Relaxed surfaces of RuIr4 (I4/m)

Miller indices refer to the conventional cell with roughly a = 6.1 Å, c = 3.9 Å. A slab's termination, or an adsorbate's site, needn't be the most stable one. Unless it was free, the lattice is the bulk crystal's, which may come from another functional.

A (121) slab (16 Ir and 4 Ru atoms), relaxed in RPBE:
20
Lattice="4.7434 0 0 2.3687 6.8448 0 0 0 21.1424" pbc="T T F"
Ir 3.176 0.003 7.269
Ir 0.787 1.355 7.273
Ir 3.158 2.749 7.269
Ru 5.537 4.11 7.292
Ir 3.144 5.479 7.274
Ir 4.741 5.478 9.445
Ir 2.371 1.361 9.474
Ir 4.756 2.736 9.456
Ir 2.36 4.105 9.461
Ru 2.37 6.844 9.462
Ir 1.566 0.001 11.687
Ir 3.952 1.375 11.668
Ru 1.578 2.738 11.68
Ir 3.95 4.103 11.697
Ir 6.332 5.477 11.681
Ir 0.792 1.381 13.869
Ir 3.146 2.733 13.874
Ir 5.547 4.102 13.869
Ru 3.154 5.471 13.851
Ir 5.534 6.832 13.874

A (121) slab with H added as an adsorbate (1 H, 32 Ir and 8 Ru atoms), relaxed in RPBE with the first 20 atoms held:
41
Lattice="-2.3747 6.8448 0 -9.4869 0 0 0 0 21.1424" pbc="T T F"
Ir -6.311 0.003 6.019
Ir -1.567 0.003 6.019
Ir -8.7 1.355 6.023
Ir -3.956 1.355 6.023
Ir -6.329 2.749 6.019
Ir -1.586 2.749 6.019
Ru -8.693 4.11 6.042
Ru -3.95 4.11 6.042
Ir -11.086 5.479 6.024
Ir -6.343 5.479 6.024
Ir -7.116 1.361 8.224
Ir -2.373 1.361 8.224
Ir -9.474 2.736 8.206
Ir -4.731 2.736 8.206
Ir -7.127 4.105 8.211
Ir -2.384 4.105 8.211
Ir -9.489 5.478 8.195
Ir -4.746 5.478 8.195
Ru -7.117 6.844 8.212
Ru -2.374 6.844 8.212
Ir -5.531 1.373 10.414
Ir -0.793 1.365 10.414
Ru -7.907 2.734 10.424
Ru -3.166 2.738 10.425
Ir -10.281 4.097 10.443
Ir -5.533 4.1 10.448
Ir -7.893 5.472 10.426
Ir -3.157 5.473 10.433
Ir -10.295 6.839 10.43
Ir -5.548 6.838 10.437
Ir -8.694 1.377 12.615
Ir -3.962 1.389 12.618
Ir -6.351 2.715 12.624
Ir -1.594 2.73 12.62
Ir -8.682 4.098 12.615
Ir -3.925 4.072 12.646
Ru -11.057 5.472 12.6
Ru -6.366 5.466 12.615
Ir -8.697 6.828 12.62
Ir -1.565 0.017 12.654
H -4.633 5.5 13.653

A (121) slab with H added as an adsorbate (1 H, 32 Ir and 8 Ru atoms), relaxed in RPBE with the first 20 atoms held:
41
Lattice="-2.3747 6.8448 0 -9.4869 0 0 0 0 21.1424" pbc="T T F"
Ir -6.311 0.003 6.019
Ir -1.567 0.003 6.019
Ir -8.7 1.355 6.023
Ir -3.956 1.355 6.023
Ir -6.329 2.749 6.019
Ir -1.586 2.749 6.019
Ru -8.693 4.11 6.042
Ru -3.95 4.11 6.042
Ir -11.086 5.479 6.024
Ir -6.343 5.479 6.024
Ir -7.116 1.361 8.224
Ir -2.373 1.361 8.224
Ir -9.474 2.736 8.206
Ir -4.731 2.736 8.206
Ir -7.127 4.105 8.211
Ir -2.384 4.105 8.211
Ir -9.489 5.478 8.195
Ir -4.746 5.478 8.195
Ru -7.117 6.844 8.212
Ru -2.374 6.844 8.212
Ir -5.537 1.366 10.42
Ir -0.783 1.371 10.418
Ru -7.906 2.738 10.434
Ru -3.17 2.73 10.431
Ir -10.275 4.103 10.444
Ir -7.897 5.478 10.433
Ir -3.148 5.474 10.434
Ir -10.289 6.838 10.436
Ir -5.555 6.841 10.431
Ir -5.543 4.095 10.455
Ir -8.701 1.382 12.614
Ir -3.941 1.386 12.615
Ir -6.337 2.734 12.624
Ir -1.597 2.729 12.621
Ir -8.686 4.085 12.612
Ir -3.939 4.102 12.618
Ru -11.085 5.46 12.598
Ru -6.319 5.463 12.6
Ir -3.954 6.831 12.622
Ir -8.7 6.832 12.699
H -8.656 6.733 14.295

A (121) slab with H added as an adsorbate (1 H, 32 Ir and 8 Ru atoms), relaxed in RPBE with the first 20 atoms held:
41
Lattice="-2.3747 6.8448 0 -9.4869 0 0 0 0 21.1424" pbc="T T F"
Ir -6.311 0.003 6.019
Ir -1.567 0.003 6.019
Ir -8.7 1.355 6.023
Ir -3.956 1.355 6.023
Ir -6.329 2.749 6.019
Ir -1.586 2.749 6.019
Ru -8.693 4.11 6.042
Ru -3.95 4.11 6.042
Ir -11.086 5.479 6.024
Ir -6.343 5.479 6.024
Ir -7.116 1.361 8.224
Ir -2.373 1.361 8.224
Ir -9.474 2.736 8.206
Ir -4.731 2.736 8.206
Ir -7.127 4.105 8.211
Ir -2.384 4.105 8.211
Ir -9.489 5.478 8.195
Ir -4.746 5.478 8.195
Ru -7.117 6.844 8.212
Ru -2.374 6.844 8.212
Ir -5.529 1.369 10.415
Ir -0.792 1.37 10.413
Ru -7.907 2.734 10.423
Ru -3.162 2.732 10.427
Ir -10.279 4.096 10.442
Ir -5.533 4.101 10.442
Ir -7.895 5.474 10.427
Ir -3.157 5.474 10.429
Ir -10.292 6.84 10.428
Ir -5.549 6.84 10.433
Ir -8.695 1.382 12.614
Ir -6.338 2.725 12.62
Ir -1.581 2.749 12.617
Ir -8.679 4.1 12.616
Ir -3.934 4.086 12.612
Ru -6.353 5.44 12.62
Ru -11.077 5.473 12.597
Ir -8.712 6.823 12.617
Ir -3.973 1.398 12.656
Ir -3.916 6.83 12.657
H -3.095 0.074 13.636

A (121) slab (24 Ir and 6 Ru atoms), relaxed in r2SCAN:
30
Lattice="4.6921 0 0 2.3444 6.7715 0 0 0 25.4957" pbc="T T F"
Ir 3.14 0.003 7.268
Ir 0.778 1.342 7.276
Ir 3.123 2.719 7.27
Ru 5.475 4.063 7.291
Ir 3.115 5.421 7.276
Ru 4.691 0.001 9.422
Ir 2.343 1.347 9.449
Ir 4.7 2.709 9.427
Ir 2.334 4.062 9.426
Ir 4.69 5.425 9.415
Ir 1.552 0.001 11.643
Ir 3.908 1.359 11.633
Ru 1.563 2.707 11.635
Ir 3.91 4.056 11.645
Ir 6.263 5.412 11.633
Ir 0.792 1.351 13.853
Ir 3.118 2.711 13.863
Ir 5.471 4.068 13.851
Ru 3.126 5.417 13.86
Ir 5.473 6.764 13.863
Ir 0.001 0.005 16.047
Ru 2.346 1.351 16.074
Ir 4.691 2.699 16.081
Ir 2.355 4.061 16.07
Ir 4.68 5.415 16.069
Ir 1.566 0.01 18.219
Ir 3.896 1.349 18.227
Ir 1.574 2.703 18.22
Ru 3.906 4.06 18.205
Ir 6.258 5.404 18.225

A (310) slab (24 Ir and 6 Ru atoms), relaxed in r2SCAN:
30
Lattice="3.8297 0 0 1.9149 9.5783 0 0 0 24.0194" pbc="T T F"
Ir 3.83 0.01 7.31
Ir 1.915 1.917 7.311
Ir 3.83 3.83 7.308
Ir 1.915 5.734 7.314
Ru 3.83 7.668 7.296
Ir 3.83 1.925 9.136
Ru 1.915 3.827 9.109
Ir 3.83 5.751 9.102
Ir 1.915 7.677 9.095
Ir 3.83 9.556 9.13
Ir 1.915 1.911 11.045
Ir 3.83 3.845 11.049
Ru 0 0.001 11.057
Ir 1.915 5.738 11.053
Ir 3.83 7.664 11.069
Ir 1.915 0.009 12.966
Ir 3.83 1.902 12.97
Ir 1.915 3.836 12.974
Ru 3.83 5.746 12.962
Ir 1.915 7.662 12.951
Ru 1.915 1.92 14.91
Ir 3.83 3.822 14.883
Ir 1.915 5.769 14.89
Ir 3.83 7.648 14.924
Ir 1.915 9.574 14.917
Ir 1.915 0.013 16.705
Ir 3.83 1.917 16.711
Ir 1.915 3.83 16.708
Ir 3.83 5.737 16.709
Ru 1.915 7.658 16.724

A (132) slab (64 Ir and 16 Ru atoms), relaxed in r2SCAN:
80
Lattice="9.3842 0 0 -1.5662 11.0586 0 0 0 25.2544" pbc="T T F"
Ru -0.016 0.125 7.356
Ir 2.279 1.417 7.624
Ir 7.076 1.429 7.618
Ir 0.002 2.67 7.826
Ir 4.717 2.664 7.83
Ir 2.329 3.989 8.097
Ir 7.042 3.994 8.097
Ir -0.01 5.322 8.361
Ir 4.69 5.296 8.355
Ru 2.344 6.609 8.64
Ru 7.042 6.628 8.65
Ir 0.003 7.936 8.886
Ir 4.688 7.946 8.896
Ir 7.067 9.282 9.063
Ir 2.38 9.267 9.16
Ir 0.029 10.569 9.327
Ir 4.686 10.59 9.343
Ir 3.921 0.849 9.581
Ir 8.6 0.874 9.652
Ru 1.561 2.229 9.948
Ru 6.218 2.201 9.927
Ir 3.9 3.519 10.213
Ir 8.591 3.545 10.242
Ir 1.568 4.874 10.469
Ir 6.262 4.88 10.474
Ir -0.802 6.21 10.745
Ir 3.902 6.204 10.723
Ir 1.558 7.54 10.99
Ir 6.257 7.553 11.005
Ru -0.796 8.874 11.266
Ru 3.909 8.858 11.273
Ir 6.246 10.182 11.541
Ir 1.561 10.182 11.562
Ir 5.485 0.445 11.802
Ir 0.795 0.451 11.816
Ir 3.123 1.773 12.08
Ir 7.81 1.781 12.096
Ir 0.776 3.099 12.35
Ir 5.475 3.108 12.343
Ru 3.127 4.418 12.616
Ru 7.817 4.426 12.639
Ir 0.784 5.744 12.904
Ir 5.468 5.736 12.911
Ir 3.134 7.062 13.158
Ir 7.821 7.071 13.174
Ir 0.765 8.393 13.438
Ir 5.459 8.398 13.452
Ir 3.132 9.72 13.713
Ir 7.817 9.72 13.692
Ru 0.789 11.027 13.988
Ru 5.469 11.043 13.982
Ir 4.687 1.29 14.25
Ir 0.002 1.303 14.265
Ir 2.362 2.633 14.509
Ir 7.041 2.639 14.532
Ir -0.008 3.969 14.785
Ir 4.682 3.963 14.78
Ir 2.353 5.298 15.013
Ir 7.043 5.324 15.042
Ru -0.001 6.615 15.307
Ru 4.726 6.642 15.327
Ir 2.344 7.969 15.603
Ir 7.023 7.994 15.673
Ir -0.036 9.332 15.927
Ir 4.692 9.312 15.911
Ir 6.998 10.635 16.094
Ir 2.31 10.62 16.191
Ir 1.556 0.907 16.368
Ir 6.255 0.897 16.358
Ru 3.902 2.216 16.605
Ru 8.6 2.234 16.614
Ir 1.569 3.521 16.893
Ir 6.253 3.547 16.899
Ir 3.901 4.849 17.157
Ir 8.615 4.855 17.158
Ir 1.558 6.173 17.429
Ir 6.227 6.179 17.424
Ir -0.72 7.427 17.63
Ir 3.868 7.414 17.636
Ru 1.575 8.718 17.898

A (312) slab (32 Ir and 8 Ru atoms), relaxed in r2SCAN:
40
Lattice="4.6921 0 0 1.5662 11.0586 0 0 0 23.9149" pbc="T T F"
Ir 4.686 0.009 7.355
Ir 3.124 2.225 7.354
Ir 1.572 4.425 7.354
Ir 4.701 6.609 7.356
Ru 3.126 8.852 7.353
Ir 0.773 2.212 8.513
Ru 3.911 4.422 8.524
Ir 2.364 6.645 8.487
Ir 5.473 8.86 8.483
Ir 3.906 11.042 8.525
Ir 1.568 4.432 9.95
Ir 3.118 8.842 9.934
Ru 6.253 11.055 9.942
Ir 3.138 2.21 9.962
Ir 4.698 6.635 9.952
Ir 2.343 0.006 11.306
Ir 0.782 2.198 11.317
Ir 3.904 4.421 11.307
Ru 2.348 6.639 11.317
Ir 5.488 8.851 11.311
Ru 3.129 2.206 12.598
Ir 1.573 4.425 12.608
Ir 4.695 6.648 12.598
Ir 3.134 8.84 12.609
Ir 6.247 11.053 12.604
Ir 2.359 0.003 13.981
Ir 0.779 2.211 13.963
Ir 3.909 4.414 13.965
Ir 2.339 6.635 13.953
Ru 5.482 8.849 13.973
Ir 3.113 2.201 15.427
Ru 1.566 4.423 15.391
Ir 4.704 6.633 15.402
Ir 3.137 8.862 15.39
Ir 1.57 11.044 15.432
Ir 0.776 2.236 16.559
Ir 3.905 4.42 16.561
Ir 2.353 6.621 16.561
Ir 5.483 8.837 16.56
Ru 3.917 11.052 16.562

A (132) slab (32 Ir and 8 Ru atoms), relaxed in r2SCAN with the first 16 atoms held:
40
Lattice="4.6921 0 0 -1.5662 11.0586 0 0 0 24.9766" pbc="T T F"
Ir 1.573 4.862 10.456
Ir -0.794 6.194 10.735
Ir 1.561 7.528 10.995
Ru -0.785 8.845 11.273
Ir 1.562 10.163 11.551
Ir 0.791 0.439 11.81
Ir 3.116 1.77 12.09
Ir 0.779 3.104 12.349
Ru 3.126 4.422 12.627
Ir 0.78 5.74 12.905
Ir 3.136 7.073 13.165
Ir 0.769 8.405 13.444
Ir 3.124 9.738 13.704
Ru 0.778 11.056 13.981
Ir -0.001 1.316 14.259
Ir 2.354 2.649 14.519
Ru 0.01 0.118 7.358
Ir 2.335 1.345 7.59
Ir 0.011 2.65 7.817
Ir 2.344 3.97 8.094
Ir -0.007 5.289 8.352
Ru 2.349 6.602 8.641
Ir 0.008 7.92 8.887
Ir 2.373 9.271 9.086
Ir 0.009 10.545 9.301
Ir 3.896 0.871 9.646
Ru 1.55 2.214 9.955
Ir 3.903 3.519 10.22
Ir -0.01 3.981 14.772
Ir 2.357 5.322 15.018
Ru 0.022 6.643 15.328
Ir 2.319 8.012 15.669
Ir -0.014 9.315 15.9
Ir 2.307 10.652 16.103
Ir 1.564 0.906 16.357
Ru 3.909 2.247 16.61
Ir 1.56 3.534 16.891
Ir 3.914 4.859 17.159
Ir 1.554 6.168 17.411
Ir -0.773 7.405 17.615

A (111) slab (32 Ir and 8 Ru atoms), relaxed in r2SCAN with the first 16 atoms held:
40
Lattice="7.1669 0 0 -2.0465 6.8685 0 0 0 25.5552" pbc="T T F"
Ir -0.006 3.209 10.629
Ir 4.617 4.04 10.929
Ir 2.044 4.874 11.208
Ru -0.509 5.723 11.493
Ir 4.104 6.572 11.777
Ir 3.578 0.537 12.056
Ir 1.033 1.368 12.357
Ir 5.627 2.202 12.635
Ru 3.074 3.051 12.92
Ir 0.521 3.9 13.205
Ir 5.115 4.734 13.484
Ir 2.57 5.565 13.784
Ir -0.003 6.399 14.063
Ru 6.657 0.38 14.348
Ir 4.104 1.229 14.633
Ir 1.531 2.063 14.911
Ru 7.136 0.097 7.357
Ir 4.64 0.898 7.646
Ir 2.024 1.652 7.867
Ir -0.541 2.508 8.141
Ir 4.074 3.313 8.405
Ru 1.525 4.126 8.706
Ir -1.036 5.028 8.897
Ir 3.561 5.833 9.144
Ir 1.026 6.647 9.444
Ir 0.52 0.65 9.782
Ru 5.117 1.518 10.096
Ir 2.57 2.371 10.371
Ir 6.15 2.897 15.2
Ir 3.59 3.733 15.452
Ru 1.015 4.604 15.765
Ir -1.524 5.486 16.115
Ir 3.089 6.323 16.389
Ir 2.583 0.239 16.666
Ir 0.014 1.126 16.873
Ru 4.639 1.96 17.128
Ir 2.079 2.749 17.415
Ir -0.5 3.617 17.685
Ir 4.075 4.369 17.923
Ir 1.563 5.164 18.183

A (111) slab (64 Ir and 16 Ru atoms), relaxed in r2SCAN:
80
Lattice="7.1669 0 0 -3.074 13.7371 0 0 0 25.8402" pbc="T T F"
Ru -2.957 13.725 7.364
Ir 1.599 2.144 7.648
Ir 3.698 9.083 7.668
Ir 3.116 4.39 7.899
Ir -2.047 11.3 7.887
Ir -0.515 13.507 8.146
Ir 4.611 6.668 8.158
Ir 4.084 2.005 8.408
Ir -1.012 8.867 8.438
Ru 5.584 4.221 8.71
Ru 0.473 11.102 8.713
Ir 2.051 13.294 8.896
Ir -0.032 6.422 8.98
Ir 6.647 1.782 9.15
Ir 1.534 8.633 9.173
Ir 0.981 3.994 9.454
Ir 3.009 10.847 9.451
Ir 2.505 6.195 9.7
Ir -2.585 13.049 9.791
Ru 2.052 1.521 10.103
Ru 4.085 8.378 10.079
Ir 3.6 3.723 10.365
Ir -1.519 10.591 10.392
Ir 5.139 5.947 10.635
Ir 0.026 12.817 10.643
Ir 4.626 1.276 10.926
Ir -0.502 8.155 10.97
Ir 6.155 3.498 11.207
Ir 1.032 10.372 11.203
Ru 0.53 5.707 11.514
Ru 2.568 12.581 11.491
Ir 0.017 1.043 11.79
Ir 2.067 7.915 11.777
Ir 1.548 3.275 12.053
Ir 3.592 10.144 12.055
Ir 3.067 5.481 12.329
Ir -2.053 12.34 12.361
Ir 2.552 0.847 12.638
Ir 4.594 7.7 12.642
Ru 4.098 3.051 12.904
Ru -1.033 9.92 12.936
Ir 5.639 5.271 13.198
Ir 0.513 12.124 13.202
Ir 5.118 0.631 13.479
Ir -0.002 7.49 13.511
Ir -0.526 2.827 13.785
Ir 1.518 9.696 13.787
Ir 3.048 11.928 14.05
Ir 0.999 5.056 14.063
Ru 0.497 0.39 14.35
Ru 2.535 7.264 14.327
Ir 2.033 2.599 14.637
Ir 4.078 9.473 14.633
Ir 3.568 4.816 14.871
Ir -1.56 11.695 14.914
Ir 3.039 0.154 15.198
Ir 5.093 7.024 15.205
Ir 4.585 2.38 15.448
Ir -0.535 9.248 15.475
Ru 1.013 11.45 15.737
Ru -1.02 4.593 15.762
Ir 2.576 13.659 16.05
Ir 0.561 6.776 16.14
Ir 0.057 2.124 16.389
Ir 2.085 8.977 16.386
Ir 1.531 4.338 16.667
Ir 3.585 11.189 16.69
Ir 3.097 6.549 16.861
Ir -2.059 13.414 16.944
Ru 2.593 1.869 17.127
Ru 4.648 8.75 17.131
Ir 4.077 4.104 17.402
Ir -1.019 10.966 17.432
Ir 5.622 6.303 17.683
Ir 0.506 13.202 17.694
Ir -0.051 8.581 17.941
Ir 5.112 1.671 17.953
Ir -0.632 3.888 18.172
Ir 1.467 10.827 18.192
Ru 2.948 12.983 18.476

A (001) slab (24 Ir and 6 Ru atoms), relaxed in r2SCAN:
30
Lattice="6.0579 0 0 0 6.0579 0 0 0 23.9943" pbc="T T F"
Ru 0 0 7.296
Ir 2.435 1.224 7.299
Ir 4.834 2.435 7.299
Ir 1.224 3.623 7.299
Ir 3.623 4.834 7.299
Ir 4.257 0.603 9.101
Ir 0.603 1.801 9.101
Ru 3.029 3.029 9.109
Ir 5.455 4.257 9.101
Ir 1.801 5.455 9.101
Ir 2.414 1.219 11.041
Ir 4.839 2.414 11.041
Ir 1.219 3.643 11.041
Ir 3.643 4.839 11.041
Ru 0 0 11.051
Ru 3.029 3.029 12.943
Ir 4.248 0.614 12.953
Ir 0.614 1.81 12.953
Ir 5.443 4.248 12.953
Ir 1.81 5.443 12.953
Ru 0 0 14.886
Ir 2.426 1.228 14.894
Ir 4.83 2.426 14.894
Ir 1.228 3.632 14.894
Ir 3.632 4.83 14.894
Ir 4.253 0.594 16.696
Ir 0.594 1.805 16.696
Ru 3.029 3.029 16.698
Ir 5.463 4.253 16.696
Ir 1.805 5.463 16.696

A (141) slab (64 Ir and 16 Ru atoms), relaxed in r2SCAN:
80
Lattice="7.1669 0 0 -1.0189 14.2954 0 0 0 25.3941" pbc="T T F"
Ru 7.154 0.125 7.37
Ir 4.639 0.956 7.632
Ir 4.067 8.116 7.638
Ir 2.064 1.692 7.863
Ir 1.584 8.914 7.886
Ir 6.665 2.541 8.117
Ir 6.162 9.684 8.126
Ir 4.077 3.38 8.377
Ir 3.571 10.539 8.376
Ru 1.547 4.183 8.671
Ru 1.024 11.329 8.655
Ir 5.654 12.202 8.834
Ir 6.165 5.043 8.924
Ir 3.617 5.912 9.1
Ir 3.084 13.049 9.12
Ir 0.546 13.857 9.325
Ir 1.045 6.712 9.371
Ir 5.652 7.547 9.63
Ir 6.136 0.385 9.685
Ru 3.566 1.28 9.961
Ru 3.066 8.418 9.952
Ir 0.491 9.281 10.237
Ir 1.026 2.14 10.259
Ir 5.617 2.988 10.542
Ir 5.115 10.13 10.537
Ir 3.067 3.841 10.791
Ir 2.563 10.989 10.775
Ir 0.502 4.661 11.065
Ir -0.015 11.815 11.054
Ru 5.112 5.505 11.326
Ru 4.595 12.663 11.339
Ir 2.562 6.363 11.609
Ir 2.047 13.515 11.589
Ir 0.5 0.043 11.886
Ir -0.004 7.193 11.866
Ir 4.617 8.027 12.132
Ir 5.128 0.893 12.152
Ir 2.554 1.715 12.424
Ir 2.045 8.869 12.404
Ru 0.002 2.57 12.696
Ru -0.512 9.712 12.698
Ir 4.613 3.413 12.99
Ir 4.103 10.567 12.971
Ir 1.53 11.389 13.242
Ir 2.041 4.255 13.262
Ir 6.661 5.089 13.528
Ir 6.157 12.239 13.508
Ir 4.095 5.919 13.785
Ir 3.592 13.063 13.805
Ru 1.546 6.777 14.068
Ru 1.043 13.914 14.055
Ir 6.673 0.467 14.341
Ir 6.156 7.621 14.329
Ir 4.094 1.293 14.619
Ir 3.59 8.441 14.603
Ir 1.542 2.152 14.857
Ir 1.041 9.294 14.852
Ir 5.632 10.142 15.135
Ir 6.166 3.001 15.157
Ru 3.591 3.864 15.442
Ru 3.091 11.002 15.433
Ir 0.522 11.897 15.709
Ir 1.006 4.735 15.764
Ir 5.613 5.57 16.023
Ir 5.093 12.72 16.069
Ir 3.041 6.37 16.294
Ir 2.555 13.529 16.274
Ir 0.492 7.239 16.47
Ir 1.004 0.08 16.56
Ru 5.633 0.953 16.739
Ru 5.11 8.099 16.723
Ir 3.086 1.743 17.018
Ir 2.58 8.902 17.017
Ir 0.495 2.598 17.269
Ir -0.007 9.741 17.277
Ir 5.073 3.368 17.508
Ir 4.593 10.59 17.531
Ir 2.591 4.166 17.756
Ir 2.018 11.326 17.762
Ru -0.496 12.157 18.025

A (201) slab (36 Ir and 9 Ru atoms), relaxed in r2SCAN with the first 17 atoms held:
45
Lattice="6.0579 0 0 0 9.7655 0 0 0 24.8789" pbc="T T F"
Ir 2.415 7.518 10.542
Ru 3.029 0.377 10.774
Ir 3.643 3.002 11.005
Ir 4.248 5.641 11.255
Ir 4.839 8.26 11.48
Ir 5.443 1.133 11.73
Ru 0 3.758 11.961
Ir 0.614 6.383 12.193
Ir 1.219 9.022 12.443
Ir 1.81 1.875 12.667
Ir 2.415 4.514 12.918
Ru 3.029 7.139 13.149
Ir 3.643 9.763 13.381
Ir 4.248 2.637 13.631
Ir 4.839 5.256 13.855
Ir 5.443 7.895 14.105
Ru 0 0.754 14.337
Ru 0.064 0.061 7.353
Ir 0.657 2.609 7.601
Ir 1.241 5.247 7.814
Ir 1.795 7.903 8.008
Ir 2.384 0.749 8.219
Ru 2.982 3.407 8.479
Ir 3.591 6.034 8.68
Ir 4.212 8.67 8.856
Ir 4.78 1.52 9.042
Ir 5.403 4.162 9.279
Ru 6.02 6.748 9.513
Ir 0.575 9.37 9.803
Ir 1.211 2.261 10.109
Ir 1.806 4.874 10.316
Ir 0.616 3.372 14.534
Ir 1.224 6.022 14.776
Ir 1.841 8.65 15.043
Ir 2.461 1.518 15.365
Ru 3.054 4.124 15.554
Ir 3.712 6.712 15.846
Ir 4.281 9.379 16.018
Ir 4.905 2.222 16.193
Ir 5.47 4.844 16.419
Ru 0.041 7.511 16.629
Ir 0.612 0.355 16.856
Ir 1.188 3.044 17.061
Ir 1.777 5.65 17.279
Ir 2.346 8.201 17.507

A (321) slab (56 Ir and 14 Ru atoms), relaxed in r2SCAN:
70
Lattice="4.6921 0 0 1.5695 19.4678 0 0 0 25.1902" pbc="T T F"
Ru 0.072 0.022 7.404
Ir 0.867 2.544 7.711
Ir 1.657 12.347 7.716
Ir 1.622 5.089 7.988
Ir 2.408 14.855 7.983
Ir 3.101 17.438 8.234
Ir 2.382 7.672 8.289
Ir 2.387 0.557 8.388
Ir 3.092 10.286 8.525
Ru 3.146 3.132 8.747
Ru 3.951 12.883 8.724
Ir 3.918 5.709 9.001
Ir 4.702 15.464 9.031
Ir 4.691 8.293 9.309
Ir 5.471 17.997 9.318
Ir 5.448 10.823 9.625
Ir 4.674 1.111 9.699
Ir 0.764 3.733 10.018
Ir 1.55 13.462 10.004
Ru 1.536 6.273 10.289
Ru 2.337 16.022 10.283
Ir 2.315 8.85 10.594
Ir 3.133 18.582 10.622
Ir 2.384 1.711 10.928
Ir 3.145 11.457 10.907
Ir 3.135 4.273 11.219
Ir 3.917 14.019 11.227
Ir 3.915 6.85 11.512
Ir 4.707 16.598 11.506
Ru 4.689 9.425 11.83
Ru 5.476 19.167 11.858
Ir 4.715 2.263 12.158
Ir 5.478 11.996 12.152
Ir 1.583 14.572 12.446
Ir 0.797 4.84 12.455
Ir 1.554 7.403 12.735
Ir 2.338 17.139 12.745
Ir 1.565 0.247 13.038
Ir 2.328 9.98 13.032
Ru 3.136 12.544 13.332
Ru 2.354 2.818 13.36
Ir 3.128 5.393 13.679
Ir 3.906 15.113 13.685
Ir 3.908 7.97 13.971
Ir 4.696 17.692 13.963
Ir 3.898 0.786 14.284
Ir 4.659 10.532 14.262
Ir 4.728 3.393 14.596
Ir 5.479 13.128 14.568
Ru 0.815 5.97 14.902
Ru 1.583 15.688 14.907
Ir 1.587 8.51 15.173
Ir 2.37 18.248 15.186
Ir 2.369 11.132 15.491
Ir 1.595 1.42 15.565
Ir 2.352 3.95 15.881
Ir 3.141 13.714 15.872
Ir 3.125 6.534 16.189
Ir 3.911 16.247 16.159
Ru 3.897 9.111 16.443
Ru 4.662 18.827 16.466
Ir 3.951 1.957 16.665
Ir 4.656 11.686 16.802
Ir 4.661 4.571 16.901
Ir 5.512 14.272 16.957
Ir 0.729 7.154 17.202
Ir 1.512 16.855 17.207
Ir 1.484 9.699 17.479
Ir 2.264 19.364 17.474
Ru 2.279 12.221 17.786

A (201) slab (36 Ir and 9 Ru atoms), relaxed in r2SCAN:
45
Lattice="6.0579 0 0 0 9.7655 0 0 0 24.8866" pbc="T T F"
Ir 4.934 7.569 7.37
Ir 5.512 0.351 7.611
Ru 0.042 2.976 7.833
Ir 0.619 5.661 8.037
Ir 1.211 8.262 8.232
Ir 1.783 1.155 8.463
Ir 2.366 3.787 8.696
Ru 3.013 6.392 8.888
Ir 3.591 9.044 9.049
Ir 4.219 1.902 9.304
Ir 4.811 4.477 9.51
Ir 5.436 7.125 9.842
Ru 0.018 -0.001 10.102
Ir 0.62 2.617 10.316
Ir 1.221 5.256 10.586
Ir 1.85 7.867 10.795
Ir 2.448 0.744 11.049
Ru 3.045 3.379 11.261
Ir 3.67 5.997 11.476
Ir 4.259 8.644 11.734
Ir 4.851 1.492 11.965
Ir 5.44 4.132 12.221
Ru 0 6.762 12.443
Ir 0.618 9.391 12.665
Ir 1.207 2.266 12.922
Ir 1.799 4.88 13.153
Ir 2.388 7.527 13.411
Ru 3.013 0.379 13.626
Ir 3.609 3.014 13.838
Ir 4.208 5.656 14.091
Ir 4.836 8.267 14.3
Ir 5.438 1.141 14.571
Ru 6.04 3.758 14.784
Ir 0.622 6.398 15.044
Ir 1.247 9.047 15.376
Ir 1.839 1.855 15.583
Ir 2.467 4.48 15.838
Ru 3.045 7.131 15.999
Ir 3.692 9.737 16.191
Ir 4.275 2.603 16.423
Ir 4.847 5.261 16.655
Ir 5.439 7.863 16.85
Ru 6.015 0.782 17.054
Ir 0.545 3.407 17.276
Ir 1.124 5.954 17.516

A (101) slab (40 Ir and 10 Ru atoms), relaxed in r2SCAN:
50
Lattice="6.0579 0 0 0 7.1669 0 0 0 30.6055" pbc="T T F"
Ru 6.03 0.04 7.383
Ir 0.555 2.546 8.008
Ir 3.661 6.195 7.996
Ir 1.233 5.149 8.525
Ir 4.281 1.544 8.567
Ir 1.848 0.543 9.116
Ir 4.829 4.084 9.131
Ir 2.425 3.084 9.764
Ir 5.468 6.642 9.797
Ru 3.013 5.604 10.436
Ru 6.057 2.05 10.472
Ir 3.634 1.005 11.126
Ir 0.601 4.601 11.099
Ir 4.237 3.586 11.736
Ir 1.218 0.005 11.752
Ir 1.807 2.554 12.381
Ir 4.836 6.133 12.396
Ir 5.45 1.546 13.031
Ir 2.41 5.124 13.019
Ru 3.041 0.505 13.679
Ru 0.003 4.099 13.68
Ir 3.651 3.067 14.333
Ir 0.619 6.648 14.332
Ir 1.223 2.056 14.964
Ir 4.246 5.638 14.975
Ir 4.84 1.011 15.63
Ir 1.805 4.593 15.641
Ir 2.409 0.001 16.273
Ir 5.436 3.582 16.273
Ru 3.026 2.55 16.925
Ru 6.046 6.143 16.926
Ir 0.619 1.525 17.586
Ir 3.637 5.103 17.575
Ir 4.251 0.516 18.209
Ir 1.222 4.095 18.225
Ir 4.85 3.063 18.87
Ir 1.811 6.644 18.854
Ir 2.428 2.047 19.507
Ir 5.453 5.644 19.48
Ru 3.03 4.599 20.134
Ru 0.016 1.045 20.169
Ir 3.618 0.006 20.809
Ir 0.604 3.565 20.842
Ir 4.257 2.565 21.474
Ir 1.181 6.105 21.489
Ir 4.806 5.105 22.039
Ir 1.796 1.5 22.08
Ir 5.426 0.454 22.609
Ir 2.474 4.103 22.597
Ru 3.057 6.609 23.223
